Relaxed structures: P63/mmc PtSb(10-11) on Pmn21 Ag3AsS4(110)

5 cells of PtSb(10-11) on 2 of Ag3AsS4(110), with [4-51-3] along [1-11]; the film is strained by +0.0% and −0.5% in the plane and +0.5% along its normal. The learned potential PET-MAD placed the film on the substrate, for up to three pairs of terminations. DFT then relaxed up to 6 Å on each side of the interface, with the rest of the substrate held and the rest of the film rigid, and the same atoms of each slab alone.

The interface (60 Ag, 20 As, 40 Pt, 80 S and 40 Sb atoms), relaxed in r2SCAN+rVV10:
240
Lattice="6.5578 10.4021 0 -6.5578 10.4021 0 0 0 50.4" pbc="T T F"
S -3.76 13.171 6.883
S 2.798 13.171 6.883
S -0.637 5.579 7.423
S -0.637 15.981 7.423
Ag 0.498 3.378 7.539
Ag 0.498 13.78 7.539
Ag -2.966 4.848 7.962
S -3.76 9.885 7.969
S 2.797 9.885 7.969
Ag -2.966 15.25 7.962
S -0.843 1.354 8.28
S -0.843 11.756 8.28
As -3.037 11.874 8.476
As 3.52 11.874 8.476
Ag -5.982 9.774 8.984
Ag 0.576 9.774 8.984
As 0.047 6.075 9.425
As 0.047 16.477 9.425
S 2.232 6.231 9.484
S 2.232 16.633 9.484
S -0.846 8.028 9.921
S -0.846 18.43 9.921
Ag -3.362 8.555 9.999
Ag 3.195 8.555 9.999
Ag 0.325 2.278 10.368
Ag 0.325 12.68 10.368
S -3.718 12.481 10.507
S 2.84 12.481 10.507
S -0.665 4.583 10.875
S -0.665 14.985 10.875
Ag -3.232 14.947 11.069
Ag 3.326 14.947 11.069
Ag -0.024 8.968 12.101
Ag -0.025 19.37 12.101
S -4.005 8.712 12.385
S 2.553 8.712 12.385
S -0.49 1.024 12.483
Ag -2.942 10.973 12.486
Ag 3.615 10.973 12.486
S -0.49 11.426 12.483
Ag 0.336 5.274 13.039
Ag 0.336 15.676 13.039
S 2.789 5.317 13.49
S 2.789 15.719 13.49
As -3.091 7.378 13.864
S -0.907 7.382 13.861
As 3.467 7.378 13.864
S -0.907 17.784 13.861
As 0.188 1.609 14.495
S -4.186 12.007 14.499
As 0.188 12.011 14.495
S 2.372 12.007 14.499
S -0.49 3.67 14.869
S -0.49 14.072 14.869
Ag -2.942 14.115 15.32
Ag 3.615 14.115 15.32
S -3.768 7.963 15.876
S 2.789 7.963 15.876
Ag 0.336 8.416 15.873
Ag 0.336 18.818 15.873
S -0.726 10.677 15.974
S 5.832 10.677 15.974
Ag -3.303 10.421 16.258
Ag 3.254 10.421 16.258
Ag -0.025 4.303 17.275
Ag -0.024 14.705 17.275
S -4.005 14.449 17.559
S 2.553 14.449 17.559
Ag -2.942 6.307 17.66
Ag 3.615 6.307 17.66
S -0.49 6.761 17.657
S -0.49 17.163 17.657
Ag 0.336 0.608 18.213
Ag 0.336 11.01 18.213
S -3.768 11.054 18.664
S 2.789 11.054 18.664
S -0.907 2.716 19.034
As -3.091 13.115 19.038
S -0.907 13.118 19.034
As 3.467 13.115 19.038
S -4.186 7.342 19.672
As 0.188 7.345 19.668
S 2.372 7.342 19.672
As 0.188 17.747 19.668
S -0.49 9.406 20.042
S -0.49 19.808 20.042
Ag -2.942 9.45 20.494
Ag 3.615 9.45 20.494
Ag 0.336 3.75 21.046
S -3.768 13.699 21.049
S 2.789 13.699 21.049
Ag 0.336 14.152 21.046
S -0.726 6.011 21.148
S -0.726 16.413 21.148
Ag -3.303 5.755 21.431
Ag 3.254 5.755 21.431
Ag -0.024 10.039 22.448
Ag -0.025 20.441 22.448
S -4.005 9.783 22.732
S 2.553 9.783 22.732
S -0.49 2.095 22.83
Ag -2.942 12.044 22.833
Ag 3.615 12.044 22.833
S -0.49 12.497 22.83
Ag 0.336 6.345 23.386
Ag 0.336 16.747 23.386
S -3.768 6.388 23.837
S 2.789 6.388 23.837
As -3.091 8.449 24.211
As 3.467 8.449 24.211
S -0.907 8.453 24.207
S -0.907 18.855 24.207
As 0.188 2.679 24.842
S -4.186 13.078 24.846
As 0.188 13.082 24.842
S 2.372 13.078 24.846
S -0.49 4.74 25.216
S -0.49 15.143 25.216
Ag -2.942 4.784 25.667
Ag -2.942 15.186 25.667
S -3.768 9.033 26.223
S 2.789 9.033 26.223
Ag 0.336 9.487 26.22
Ag 0.336 19.889 26.22
S -0.726 1.345 26.321
S -0.726 11.748 26.321
Ag -3.288 11.484 26.558
Ag 3.234 11.513 26.641
Ag -0.161 5.529 27.59
Ag -0.167 15.903 27.624
S 2.427 5 27.856
S 2.401 15.396 27.884
S -0.624 18.364 27.92
Ag 3.497 7.25 27.968
S -0.682 7.937 27.961
Ag -3.153 7.276 28.068
Ag 0.286 1.601 28.683
Ag 0.239 11.837 28.77
S -3.763 11.915 29.01
S -1.092 3.759 29.133
S 2.734 11.874 29.092
S -0.955 14.076 29.201
As -3.147 14.018 29.265
As 3.284 13.999 29.377
As 0.086 19.101 29.883
As 0.021 8.285 30.014
S 2.234 8.349 30.015
S -4.28 8.628 30.047
S -0.683 10.276 30.718
S 5.836 10.686 30.755
Ag 0.328 15.508 30.917
S -0.984 17.59 31.125
Ag 0.27 3.471 31.169
S -0.968 6.644 31.189
S -3.8 14.571 31.268
Ag 2.999 10.385 31.514
Ag -3.741 10.863 31.516
S 2.526 14.434 31.468
Ag -3.674 6.722 31.661
Ag 2.733 6.63 31.768
Pt 0.292 1.126 32.68
Pt 0.387 9.882 32.768
Pt 0.251 5.666 32.895
Pt 0.325 17.806 32.998
Pt 0.206 13.802 33.096
Sb 4.414 11.71 33.82
Sb -2.124 9.639 33.871
Sb -2.235 13.779 33.878
Sb -2.123 5.493 34.069
Sb 4.403 7.538 34.088
Pt -3.934 11.709 34.229
Sb 0.768 3.335 34.252
Pt 2.651 9.694 34.27
Pt 2.697 13.784 34.341
Pt 2.556 5.464 34.362
Pt -3.91 7.548 34.374
Sb -5.648 9.603 34.446
Sb 0.878 7.694 34.459
Sb 0.883 11.757 34.541
Sb 0.909 15.801 34.618
Pt -1.521 7.577 35.729
Pt 5.036 9.707 35.675
Pt -1.599 11.638 35.732
Pt -1.538 3.371 35.752
Pt -1.609 15.839 35.765
Sb 2.507 5.448 37.022
Sb -3.99 7.551 37.044
Sb 2.57 9.631 36.992
Sb -4.036 11.705 36.961
Sb 2.575 13.78 37.032
Pt 0.763 3.374 37.229
Pt 0.759 7.554 37.27
Pt -5.805 9.613 37.256
Pt 0.76 11.72 37.259
Pt 0.725 15.854 37.308
Sb -1.024 5.464 37.485
Sb -1.031 9.63 37.504
Sb 5.526 11.709 37.476
Sb -1.074 13.757 37.467
Sb -1.053 17.961 37.481
Pt 3.059 7.542 38.749
Pt -3.498 9.622 38.749
Pt 3.059 11.703 38.749
Pt -3.498 13.783 38.749
Pt 3.059 15.863 38.749
Sb 0.632 3.379 40.056
Sb 0.632 7.54 40.056
Sb -5.926 9.62 40.056
Sb 0.632 11.701 40.056
Sb 0.632 15.861 40.056
Pt -1.181 5.462 40.3
Pt -1.181 9.622 40.3
Pt 5.376 11.703 40.3
Pt -1.181 13.783 40.3
Pt -1.181 17.944 40.3
Sb -2.975 7.541 40.465
Sb 3.583 9.621 40.465
Sb -2.975 11.702 40.465
Sb 3.583 13.782 40.465
Sb -2.975 15.863 40.465
Pt 1.163 5.455 41.795
Pt 1.163 9.616 41.795
Pt -5.395 11.696 41.795
Pt 1.163 13.777 41.795
Pt 1.163 17.937 41.795
Sb -1.273 5.454 43.083
Pt -2.914 7.533 43.064
Sb -1.273 9.615 43.083
Pt 3.644 9.614 43.064
Pt -2.914 11.694 43.064
Sb 5.285 11.695 43.083
Sb -1.272 13.776 43.083
Pt 3.644 13.774 43.064
Pt -2.914 15.855 43.064
Sb -1.272 17.937 43.083
Sb 1.877 3.376 43.52
Sb 1.877 7.536 43.52
Sb -4.681 9.617 43.52
Sb 1.877 11.697 43.52
Sb 1.877 15.858 43.52

The slab of Pmn21 Ag3AsS4(110) alone (60 Ag, 20 As and 80 S atoms), relaxed in r2SCAN+rVV10:
160
Lattice="6.5578 10.4021 0 -6.5578 10.4021 0 0 0 38.4" pbc="T T F"
S -3.76 13.171 6.727
S 2.798 13.171 6.727
S -0.637 5.579 7.267
S -0.637 15.981 7.267
Ag 0.498 3.378 7.384
Ag 0.498 13.78 7.384
Ag -2.966 4.848 7.807
S -3.76 9.885 7.813
S 2.797 9.885 7.813
Ag -2.966 15.25 7.807
S -0.843 1.354 8.124
S -0.843 11.756 8.124
As -3.037 11.874 8.32
As 3.52 11.874 8.32
Ag -5.982 9.774 8.829
Ag 0.576 9.774 8.829
As 0.047 6.075 9.269
S 2.232 6.231 9.328
As 0.047 16.477 9.269
S 2.232 16.633 9.328
S -0.846 8.028 9.766
Ag -3.362 8.555 9.843
Ag 3.195 8.555 9.843
S -0.846 18.43 9.766
Ag 0.325 2.278 10.213
Ag 0.325 12.68 10.213
S -3.718 12.481 10.351
S 2.84 12.481 10.351
S -0.665 4.583 10.719
S -0.665 14.985 10.719
Ag -3.232 14.947 10.913
Ag 3.326 14.947 10.913
Ag -0.024 8.968 11.946
Ag -0.025 19.37 11.946
S -4.005 8.712 12.229
S 2.553 8.712 12.229
S -0.49 1.024 12.328
Ag -2.942 10.973 12.331
Ag 3.615 10.973 12.331
S -0.49 11.426 12.328
Ag 0.336 5.274 12.883
Ag 0.336 15.676 12.883
S 2.789 5.317 13.335
S 2.789 15.719 13.335
As -3.091 7.378 13.709
S -0.907 7.382 13.705
As 3.467 7.378 13.709
S -0.907 17.784 13.705
As 0.188 1.609 14.339
S -4.186 12.007 14.343
As 0.188 12.011 14.339
S 2.372 12.007 14.343
S -0.49 3.67 14.713
S -0.49 14.072 14.713
Ag -2.942 14.115 15.165
Ag 3.615 14.115 15.165
S -3.768 7.963 15.72
S 2.789 7.963 15.72
Ag 0.336 8.416 15.717
Ag 0.336 18.818 15.717
S -0.726 10.677 15.818
S 5.832 10.677 15.818
Ag -3.303 10.421 16.102
Ag 3.254 10.421 16.102
Ag -0.025 4.303 17.119
Ag -0.024 14.705 17.119
S -4.005 14.449 17.403
S 2.553 14.449 17.403
Ag -2.942 6.307 17.504
Ag 3.615 6.307 17.504
S -0.49 6.761 17.501
S -0.49 17.163 17.501
Ag 0.336 0.608 18.057
Ag 0.336 11.01 18.057
S -3.768 11.054 18.508
S 2.789 11.054 18.508
S -0.907 2.716 18.878
As -3.091 13.115 18.882
S -0.907 13.118 18.878
As 3.467 13.115 18.882
S -4.186 7.342 19.517
As 0.188 7.345 19.513
S 2.372 7.342 19.517
As 0.188 17.747 19.513
S -0.49 9.406 19.887
S -0.49 19.808 19.887
Ag -2.942 9.45 20.338
Ag 3.615 9.45 20.338
Ag 0.336 3.75 20.891
S -3.768 13.699 20.894
S 2.789 13.699 20.894
Ag 0.336 14.152 20.891
S -0.726 6.011 20.992
S -0.726 16.413 20.992
Ag -3.303 5.755 21.276
Ag 3.254 5.755 21.276
Ag -0.024 10.039 22.292
Ag -0.025 20.441 22.292
S -4.005 9.783 22.576
S 2.553 9.783 22.576
S -0.49 2.095 22.674
Ag -2.942 12.044 22.678
Ag 3.615 12.044 22.678
S -0.49 12.497 22.674
Ag 0.336 6.345 23.23
Ag 0.336 16.747 23.23
S -3.768 6.388 23.681
S 2.789 6.388 23.681
As -3.091 8.449 24.055
As 3.467 8.449 24.055
S -0.907 8.453 24.052
S -0.907 18.855 24.052
As 0.188 2.679 24.686
S -4.186 13.078 24.69
As 0.188 13.082 24.686
S 2.372 13.078 24.69
S -0.49 4.74 25.06
S -0.49 15.143 25.06
Ag -2.942 4.784 25.511
Ag -2.942 15.186 25.511
S -3.768 9.033 26.067
S 2.789 9.033 26.067
Ag 0.336 9.487 26.064
Ag 0.336 19.889 26.064
S -0.726 1.345 26.165
S -0.726 11.748 26.165
Ag -3.267 11.463 26.418
Ag 3.291 11.463 26.418
Ag 0.09 5.467 27.474
Ag 0.09 15.868 27.474
S 2.644 5.49 27.686
S 2.644 15.892 27.686
S -0.412 7.952 28.037
S -0.412 18.354 28.037
Ag -2.913 7.824 28.194
Ag 3.645 7.824 28.194
Ag -0.063 1.487 28.537
Ag -0.063 11.889 28.537
S -4.095 12.441 28.605
S 2.463 12.441 28.605
S -1.022 3.819 29.074
S -1.022 14.222 29.074
As -3.207 14.389 29.129
As 3.351 14.389 29.129
Ag -2.71 10.671 29.551
Ag 3.848 10.671 29.551
As 0.242 8.583 30.071
As 0.242 18.985 30.071
S -4.116 8.698 30.266
S 2.442 8.698 30.266
Ag 0.366 5.182 30.571
S -0.483 10.574 30.567
S 6.075 10.574 30.567
Ag 0.366 15.584 30.571
Ag -2.76 6.702 30.991
Ag 3.798 6.702 30.991
S 2.681 4.481 31.135
S 2.681 14.883 31.135
S -0.454 7.26 31.655
S -0.454 17.662 31.654

The strained slab of P63/mmc PtSb(10-11) alone (40 Pt and 40 Sb atoms), relaxed in r2SCAN+rVV10:
80
Lattice="6.5578 10.4021 0 -6.5578 10.4021 0 0 0 24" pbc="T T F"
Pt 0.183 1.288 6.805
Pt 0.183 5.448 6.804
Pt 0.184 9.607 6.805
Pt 0.183 13.769 6.808
Pt 0.184 17.931 6.807
Sb -2.245 5.447 7.505
Sb 4.312 7.527 7.502
Sb -2.245 9.61 7.504
Sb 4.312 11.687 7.503
Sb -2.247 13.769 7.5
Pt 2.67 5.445 7.951
Pt -3.887 7.527 7.952
Pt 2.671 9.604 7.952
Pt -3.888 11.689 7.951
Pt 2.671 13.766 7.952
Sb 0.905 3.368 8.13
Sb 0.906 7.527 8.13
Sb -5.651 9.61 8.13
Sb 0.907 11.687 8.131
Sb 0.908 15.85 8.131
Pt -1.56 3.375 9.405
Pt -1.559 7.532 9.404
Pt 4.998 9.617 9.404
Pt -1.56 11.692 9.404
Pt -1.56 15.857 9.403
Sb 2.57 5.453 10.662
Sb -3.988 7.533 10.662
Sb 2.57 9.613 10.662
Sb -3.988 11.694 10.662
Sb 2.569 13.774 10.662
Pt 0.777 3.372 10.895
Pt 0.777 7.533 10.895
Pt -5.781 9.613 10.895
Pt 0.777 11.694 10.895
Pt 0.777 15.855 10.895
Sb -1.012 5.453 11.125
Sb -1.013 9.613 11.125
Sb 5.545 11.695 11.124
Sb -1.014 13.774 11.123
Sb -1.013 17.936 11.124
Pt 3.084 7.534 12.392
Pt -3.474 9.615 12.392
Pt 3.084 11.695 12.392
Pt -3.474 13.776 12.392
Pt 3.084 15.856 12.392
Sb 0.657 3.372 13.7
Sb 0.657 7.532 13.7
Sb -5.901 9.613 13.7
Sb 0.657 11.693 13.7
Sb 0.657 15.854 13.7
Pt -1.157 5.454 13.943
Pt -1.157 9.615 13.943
Pt 5.401 11.695 13.943
Pt -1.157 13.776 13.943
Pt -1.157 17.937 13.943
Sb -2.95 7.534 14.109
Sb 3.608 9.614 14.109
Sb -2.95 11.694 14.109
Sb 3.608 13.775 14.109
Sb -2.95 15.855 14.109
Pt 1.188 5.448 15.439
Pt 1.188 9.608 15.439
Pt -5.37 11.689 15.439
Pt 1.188 13.769 15.439
Pt 1.188 17.93 15.439
Sb -1.248 5.447 16.726
Pt -2.889 7.526 16.708
Sb -1.248 9.608 16.726
Pt 3.668 9.606 16.708
Pt -2.889 11.687 16.708
Sb 5.31 11.688 16.726
Sb -1.248 13.768 16.726
Pt 3.668 13.767 16.708
Pt -2.889 15.847 16.708
Sb -1.248 17.929 16.726
Sb 1.901 3.368 17.164
Sb 1.901 7.529 17.164
Sb -4.656 9.609 17.164
Sb 1.901 11.69 17.164
Sb 1.901 15.851 17.164

The interface (60 Ag, 20 As, 40 Pt, 80 S and 40 Sb atoms), relaxed in r2SCAN+rVV10:
240
Lattice="6.5578 10.4021 0 -6.5578 10.4021 0 0 0 50.4" pbc="T T F"
S -3.76 13.171 6.682
S 2.798 13.171 6.682
S -0.637 5.579 7.221
S -0.637 15.981 7.221
Ag 0.498 3.378 7.338
Ag 0.498 13.78 7.338
Ag -2.966 4.848 7.761
S -3.76 9.885 7.768
S 2.797 9.885 7.768
Ag -2.966 15.25 7.761
S -0.843 1.354 8.079
S -0.843 11.756 8.079
As -3.037 11.874 8.274
As 3.52 11.874 8.274
Ag -5.982 9.774 8.783
Ag 0.576 9.774 8.783
As 0.047 6.075 9.223
As 0.047 16.477 9.223
S 2.232 6.231 9.283
S 2.232 16.633 9.283
S -0.846 8.028 9.72
S -0.846 18.43 9.72
Ag -3.362 8.555 9.798
Ag 3.195 8.555 9.798
Ag 0.325 2.278 10.167
Ag 0.325 12.68 10.167
S -3.718 12.481 10.305
S 2.84 12.481 10.305
S -0.665 4.583 10.674
S -0.665 14.985 10.674
Ag -3.232 14.947 10.867
Ag 3.326 14.947 10.867
Ag -0.024 8.968 11.9
Ag -0.025 19.37 11.9
S -4.005 8.712 12.184
S 2.553 8.712 12.184
S -0.49 1.024 12.282
Ag -2.942 10.973 12.285
Ag 3.615 10.973 12.285
S -0.49 11.426 12.282
Ag 0.336 5.274 12.838
Ag 0.336 15.676 12.838
S 2.789 5.317 13.289
S 2.789 15.719 13.289
As -3.091 7.378 13.663
S -0.907 7.382 13.659
As 3.467 7.378 13.663
S -0.907 17.784 13.659
As 0.188 1.609 14.294
S -4.186 12.007 14.297
As 0.188 12.011 14.294
S 2.372 12.007 14.297
S -0.49 3.67 14.668
S -0.49 14.072 14.668
Ag -2.942 14.115 15.119
Ag 3.615 14.115 15.119
S -3.768 7.963 15.675
S 2.789 7.963 15.675
Ag 0.336 8.416 15.672
Ag 0.336 18.818 15.672
S -0.726 10.677 15.773
S 5.832 10.677 15.773
Ag -3.303 10.421 16.057
Ag 3.254 10.421 16.057
Ag -0.025 4.303 17.073
Ag -0.024 14.705 17.073
S -4.005 14.449 17.357
S 2.553 14.449 17.357
Ag -2.942 6.307 17.459
Ag 3.615 6.307 17.459
S -0.49 6.761 17.455
S -0.49 17.163 17.455
Ag 0.336 0.608 18.011
Ag 0.336 11.01 18.011
S -3.768 11.054 18.462
S 2.789 11.054 18.462
S -0.907 2.716 18.833
As -3.091 13.115 18.837
S -0.907 13.118 18.833
As 3.467 13.115 18.837
S -4.186 7.342 19.471
As 0.188 7.345 19.467
S 2.372 7.342 19.471
As 0.188 17.747 19.467
S -0.49 9.406 19.841
S -0.49 19.808 19.841
Ag -2.942 9.45 20.292
Ag 3.615 9.45 20.292
Ag 0.336 3.75 20.845
S -3.768 13.699 20.848
S 2.789 13.699 20.848
Ag 0.336 14.152 20.845
S -0.726 6.011 20.946
S -0.726 16.413 20.946
Ag -3.303 5.755 21.23
Ag 3.254 5.755 21.23
Ag -0.024 10.039 22.247
Ag -0.025 20.441 22.247
S -4.005 9.783 22.531
S 2.553 9.783 22.531
S -0.49 2.095 22.629
Ag -2.942 12.044 22.632
Ag 3.615 12.044 22.632
S -0.49 12.497 22.629
Ag 0.336 6.345 23.185
Ag 0.336 16.747 23.185
S -3.768 6.388 23.636
S 2.789 6.388 23.636
As -3.091 8.449 24.01
As 3.467 8.449 24.01
S -0.907 8.453 24.006
S -0.907 18.855 24.006
As 0.188 2.679 24.64
S -4.186 13.078 24.644
As 0.188 13.082 24.64
S 2.372 13.078 24.644
S -0.49 4.74 25.015
S -0.49 15.143 25.015
Ag -2.942 4.784 25.466
Ag -2.942 15.186 25.466
S -3.768 9.033 26.021
S 2.789 9.033 26.021
Ag 0.336 9.487 26.018
Ag 0.336 19.889 26.018
S -0.726 1.345 26.12
S -0.726 11.748 26.12
Ag -3.323 11.481 26.401
Ag 3.214 11.505 26.468
Ag 0.071 15.855 27.398
Ag -0.068 5.373 27.451
S 2.531 5.192 27.625
S 2.611 15.577 27.718
S -0.57 7.837 27.795
S -0.517 18.29 27.763
Ag 3.571 7.456 27.938
Ag -3.073 7.535 28.086
Ag 0.447 1.635 28.296
Ag 0.308 11.935 28.418
S -3.698 12.107 28.83
S 2.761 12.062 28.899
As -3.066 14.206 29.028
S -0.871 14.168 29.035
S -0.958 3.711 29.137
As 3.402 14.13 29.19
As 0.043 19.079 29.745
As 0.062 8.556 29.773
S 2.275 8.741 29.766
S -4.3 8.861 29.875
S 5.858 10.661 30.131
S -0.708 10.499 30.274
Ag 0.224 15.593 30.758
Ag 0.378 4.839 30.895
S -3.69 14.792 31.037
Ag -3.412 6.933 31.175
Ag 3.052 6.855 31.192
Ag 3.526 10.521 31.237
Ag -3.134 11.011 31.218
S 2.594 14.81 31.196
S -0.893 17.774 31.21
S -0.754 7.085 31.252
Sb 0.857 11.936 33.316
Sb -5.655 9.835 33.366
Sb 0.896 3.616 33.453
Sb 0.919 7.775 33.45
Sb 0.822 16.14 33.574
Pt 2.7 14.029 33.745
Sb -2.293 9.818 33.807
Pt 2.654 9.973 33.806
Pt -3.911 11.893 33.781
Sb 4.35 11.972 33.759
Pt 2.702 5.737 33.86
Pt -3.921 7.734 33.881
Sb -2.29 13.993 33.911
Sb -2.238 5.707 33.959
Sb 4.279 7.858 33.988
Pt 0.166 1.519 35.102
Pt 0.141 9.879 35.061
Pt 0.203 13.977 35.129
Pt 0.182 5.705 35.152
Pt 0.139 18.242 35.183
Sb 2.581 9.864 36.447
Sb -3.964 11.937 36.436
Sb 2.645 14.013 36.375
Sb 2.607 5.688 36.484
Sb -3.974 7.797 36.504
Pt -2.191 9.879 36.613
Pt 4.366 11.916 36.59
Pt -2.176 5.729 36.689
Pt 4.386 7.756 36.72
Pt -2.167 14.001 36.652
Sb -0.35 11.924 36.839
Sb -0.368 3.608 36.852
Sb -0.371 7.807 36.864
Sb 6.19 9.886 36.88
Sb -0.358 16.077 36.879
Pt 2.08 3.605 38.163
Pt 2.074 7.797 38.177
Pt -4.458 9.876 38.2
Pt 2.09 11.951 38.157
Pt 2.08 16.084 38.175
Sb -2.004 5.704 39.451
Sb 4.554 7.784 39.451
Sb -2.004 9.864 39.451
Sb 4.554 11.945 39.451
Sb -2.004 14.025 39.451
Pt -0.207 3.623 39.692
Pt -0.207 7.784 39.692
Pt -0.207 11.944 39.692
Pt -0.207 16.105 39.692
Pt -0.207 20.266 39.692
Sb 1.607 5.703 39.913
Sb 1.607 9.863 39.913
Sb -4.95 11.944 39.913
Sb 1.607 14.024 39.913
Sb 1.607 18.185 39.913
Pt -2.534 7.782 41.201
Pt 4.024 9.863 41.201
Pt -2.534 11.943 41.201
Pt 4.024 14.024 41.201
Pt -2.534 16.104 41.201
Sb -0.041 3.615 42.428
Sb -0.041 7.776 42.428
Sb -0.041 11.937 42.428
Sb -0.041 16.097 42.428
Sb -0.041 20.258 42.428
Pt 1.718 5.693 42.649
Pt -4.84 7.773 42.649
Pt 1.718 9.853 42.649
Pt -4.84 11.934 42.649
Pt 1.718 14.014 42.649
Sb -3.216 5.695 43.104
Sb 3.341 7.775 43.104
Sb -3.216 9.856 43.104
Sb 3.341 11.936 43.104
Sb -3.216 14.016 43.104
Pt -0.781 1.535 43.743
Pt -0.781 5.696 43.743
Pt -0.781 9.857 43.743
Pt -0.781 14.017 43.743
Pt -0.781 18.178 43.743

The strained slab of P63/mmc PtSb(10-11) alone (40 Pt and 40 Sb atoms), relaxed in r2SCAN+rVV10:
80
Lattice="6.5578 10.4021 0 -6.5578 10.4021 0 0 0 24" pbc="T T F"
Sb 0.95 3.611 6.854
Sb 0.949 7.772 6.853
Sb -5.608 9.852 6.853
Sb 0.95 11.933 6.853
Sb 0.95 16.094 6.853
Sb -2.257 5.692 7.298
Pt 2.686 5.693 7.321
Pt -3.872 7.773 7.321
Sb 4.3 7.773 7.298
Sb -2.257 9.853 7.298
Pt 2.686 9.854 7.321
Pt -3.872 11.934 7.321
Sb 4.3 11.934 7.298
Sb -2.257 14.014 7.298
Pt 2.686 14.014 7.321
Pt 0.168 1.529 8.555
Pt 0.168 5.69 8.555
Pt 0.168 9.851 8.555
Pt 0.168 14.012 8.555
Pt 0.168 18.173 8.555
Sb 2.575 5.691 9.918
Sb -3.982 7.772 9.918
Sb 2.575 9.852 9.918
Sb -3.982 11.933 9.918
Sb 2.575 14.013 9.918
Pt -2.207 5.692 10.051
Pt 4.351 7.773 10.051
Pt -2.207 9.853 10.051
Pt 4.351 11.933 10.051
Pt -2.207 14.014 10.051
Sb -0.384 3.611 10.276
Sb -0.384 7.772 10.276
Sb 6.174 9.852 10.276
Sb -0.384 11.932 10.276
Sb -0.384 16.093 10.276
Pt 2.074 3.61 11.622
Pt 2.074 7.771 11.622
Pt -4.484 9.851 11.622
Pt 2.074 11.932 11.622
Pt 2.074 16.093 11.622
Sb -2.025 5.692 12.877
Sb 4.533 7.772 12.877
Sb -2.025 9.853 12.877
Sb 4.533 11.933 12.877
Sb -2.025 14.013 12.877
Pt -0.227 3.611 13.117
Pt -0.227 7.772 13.117
Pt -0.227 11.932 13.117
Pt -0.227 16.093 13.117
Pt -0.227 20.254 13.117
Sb 1.587 5.691 13.337
Sb 1.587 9.851 13.337
Sb -4.971 11.932 13.337
Sb 1.587 14.012 13.337
Sb 1.587 18.173 13.337
Pt -2.554 7.77 14.626
Pt 4.003 9.851 14.626
Pt -2.554 11.931 14.626
Pt 4.003 14.012 14.626
Pt -2.554 16.092 14.626
Sb -0.062 3.603 15.853
Sb -0.062 7.764 15.853
Sb -0.062 11.925 15.853
Sb -0.062 16.085 15.853
Sb -0.062 20.246 15.853
Pt 1.698 5.681 16.074
Pt -4.86 7.761 16.074
Pt 1.698 9.841 16.074
Pt -4.86 11.922 16.074
Pt 1.698 14.002 16.074
Sb -3.237 5.683 16.529
Sb 3.321 7.763 16.529
Sb -3.237 9.844 16.529
Sb 3.321 11.924 16.529
Sb -3.237 14.005 16.529
Pt -0.802 1.523 17.168
Pt -0.802 5.684 17.168
Pt -0.802 9.845 17.168
Pt -0.802 14.006 17.168
Pt -0.801 18.166 17.168
